Relaxed structures: Hg0.4375Zn0.5625Te/Hg0.375Cd0.625S0.25Te0.75 on CdTe(001)

Each layer is strained to the substrate's lattice, and an alloy is one quasirandom cell.

A superlattice of the two layers (Cd15Hg19S5Te43Zn14), relaxed in r2SCAN:
96
Lattice="9.232 0 0 0 9.232 0 0 0 36.2384" pbc="T T T"
Zn 4.641 4.83 0.774
Zn 4.644 9.011 0.793
Hg 9.186 9.215 0.812
Hg 9.192 4.617 0.854
Te 2.438 4.74 2.249
Te 6.783 4.645 2.34
Te 2.42 9.094 2.258
Te 6.805 9.205 2.359
Hg 2.417 2.305 3.723
Zn 6.841 2.328 3.713
Zn 2.378 6.906 3.754
Zn 6.894 6.91 3.758
Te 9.122 2.413 5.107
Te 0.012 6.826 5.061
Te 4.63 6.926 5.211
Te 4.753 2.303 5.33
Zn 9.192 4.641 6.582
Zn 4.649 4.651 6.636
Zn 4.648 9.193 6.645
Hg 9.164 9.217 6.611
Te 2.309 4.608 7.933
Te 2.409 0.015 8.034
Te 6.916 4.734 8.059
Te 6.796 9.13 8.179
Hg 2.42 2.349 9.628
Hg 6.858 2.361 9.628
Hg 2.418 6.894 9.602
Zn 6.855 6.897 9.622
Te 9.132 6.924 10.976
Te 0.019 2.306 11.126
Te 4.743 6.903 11.247
Te 4.629 2.327 11.378
Hg 9.159 4.667 12.65
Zn 4.648 4.65 12.734
Zn 4.65 9.197 12.692
Hg 9.156 9.177 12.659
Te 2.383 4.746 14.112
Te 2.394 9.116 14.107
Te 6.813 0.015 14.258
Te 6.824 4.623 14.259
Hg 2.301 2.314 15.589
Zn 2.352 6.934 15.605
Zn 6.87 6.939 15.624
Zn 6.897 2.325 15.665
Te 9.23 6.916 16.931
Te 4.606 6.899 17.047
Te 4.701 2.333 17.126
Te 9.125 2.319 17.11
Cd 4.625 4.635 18.743
Hg 9.209 4.697 18.683
Hg 9.202 9.15 18.65
Hg 4.629 9.209 18.655
Te 2.303 4.658 20.335
Te 2.306 9.203 20.257
Te 6.912 9.186 20.309
Te 6.916 4.673 20.374
Cd 2.3 2.277 21.857
Cd 6.935 2.284 21.875
Cd 2.493 6.974 21.978
Cd 6.736 6.966 22.036
Te 0.01 6.944 23.392
Te 0.007 2.293 23.505
Te 4.611 2.252 23.456
S 4.6 7.003 23.465
Cd 4.592 4.775 24.759
Cd 0.006 4.675 25.023
Cd 4.613 9.103 25.038
Hg 9.202 9.175 25.055
Te 6.843 4.629 26.447
S 2.365 9.155 26.35
S 6.862 9.168 26.354
Te 2.377 4.658 26.484
Cd 2.32 2.077 27.716
Hg 6.917 2.084 27.813
Cd 2.461 7.125 27.912
Hg 6.834 7.069 27.88
S 4.617 7.006 29.309
Te 0.025 2.227 29.391
Te 4.588 2.257 29.361
Te 0.016 7.008 29.362
Cd 4.611 4.816 30.647
Hg 0.015 4.646 30.912
Hg 4.609 9.095 30.854
Hg 0.001 9.2 31.13
Te 2.417 4.676 32.448
Te 6.828 4.663 32.415
Te 2.4 9.169 32.6
Te 6.83 9.184 32.577
Cd 2.461 2.353 34.046
Cd 6.791 2.36 34.041
Cd 2.558 6.871 34.237
Cd 6.699 6.867 34.176
Te 0.007 2.318 35.475
Te 9.225 6.901 35.469
Te 4.627 2.321 35.83
S 4.654 6.913 35.774
